Relaxed structures: phosphorene on HgI2

In the stack, the two sheets are strained by up to about 3% to share a cell.

The stack (Hg14I28P72), relaxed in r2SCAN+rVV10:
114
Lattice="9.7946 0 0 -3.5882 27.3957 0 0 0 23.2396" pbc="T T F"
I 1.972 0.979 7.01
I 5.913 2.936 7.012
I 0.058 4.893 7.012
I 3.999 6.849 7.011
I 7.942 8.807 7.008
I 2.089 10.763 7.009
I 6.031 12.72 7.012
I 0.175 14.677 7.011
I 4.118 16.633 7.009
I -1.734 18.591 7.01
I 2.206 20.547 7.011
I 6.148 22.504 7.012
I 0.292 24.461 7.01
I 4.236 26.418 7.007
Hg 9.794 -0.002 8.788
Hg 3.939 1.958 8.79
Hg 7.882 3.912 8.785
Hg 2.03 5.871 8.791
Hg 5.972 7.83 8.781
Hg 0.118 9.783 8.79
Hg 4.058 11.74 8.785
Hg -1.793 13.697 8.79
Hg 2.147 15.66 8.789
Hg 6.087 17.61 8.784
Hg 0.235 19.565 8.791
Hg 4.177 21.527 8.782
Hg -1.675 23.484 8.791
Hg 2.266 25.44 8.784
I 8.843 1.955 10.589
I 2.986 3.912 10.596
I 6.924 5.875 10.586
I 1.072 7.831 10.603
I 5.015 9.782 10.592
I -0.834 11.742 10.593
I 3.101 13.696 10.591
I 7.043 15.659 10.59
I 1.191 17.61 10.604
I 5.135 19.566 10.588
I -0.719 21.527 10.596
I 3.217 23.484 10.588
I -2.634 25.444 10.597
I 1.309 27.392 10.597
P 0.297 0.58 14.15
P 1.928 2.047 14.148
P 5.191 2.045 14.143
P 0.243 5.143 14.145
P 5.139 6.61 14.146
P 1.821 11.179 14.144
P 5.081 11.179 14.149
P 0.135 14.274 14.147
P 1.767 15.739 14.149
P 5.03 15.742 14.148
P 1.712 20.309 14.142
P 6.56 23.408 14.146
P 1.66 24.872 14.146
P 4.922 24.876 14.148
P 3.559 0.576 14.156
P 6.829 0.577 14.152
P 8.454 2.05 14.171
P 3.51 5.143 14.163
P 6.776 5.139 14.163
P 1.875 6.609 14.157
P 8.404 6.614 14.152
P 0.189 9.713 14.15
P 3.452 9.706 14.155
P 6.721 9.709 14.154
P -1.448 11.18 14.17
P 3.403 14.273 14.174
P 6.669 14.273 14.152
P -1.496 15.746 14.159
P 0.08 18.843 14.154
P 3.347 18.839 14.152
P 6.611 18.842 14.152
P -1.555 20.31 14.159
P 4.973 20.314 14.162
P 0.028 23.406 14.153
P 3.296 23.402 14.174
P -1.604 24.876 14.161
P 1.904 2.862 16.239
P 5.17 2.861 16.235
P 0.268 4.327 16.236
P 3.534 4.325 16.248
P 1.85 7.428 16.243
P 5.116 7.428 16.236
P 8.38 7.427 16.241
P 0.215 8.892 16.239
P 3.479 8.893 16.244
P 6.743 8.893 16.241
P 1.796 11.994 16.236
P 5.061 11.992 16.24
P 0.161 13.458 16.238
P 6.689 13.459 16.242
P -1.522 16.559 16.246
P 1.743 16.56 16.238
P 5.008 16.559 16.237
P 0.107 18.024 16.243
P 3.371 18.025 16.241
P 6.636 18.025 16.24
P -1.576 21.126 16.246
P 1.689 21.125 16.235
P 4.953 21.125 16.249
P 0.053 22.589 16.241
P 6.582 22.591 16.237
P -1.63 25.692 16.248
P 1.635 25.692 16.235
P 4.9 25.691 16.237
P -3.266 27.157 16.238
P -0.001 27.157 16.245
P 3.263 27.157 16.241
P 8.434 2.862 16.256
P 6.797 4.328 16.251
P -1.469 11.994 16.255
P 3.425 13.458 16.258
P 3.317 22.592 16.259
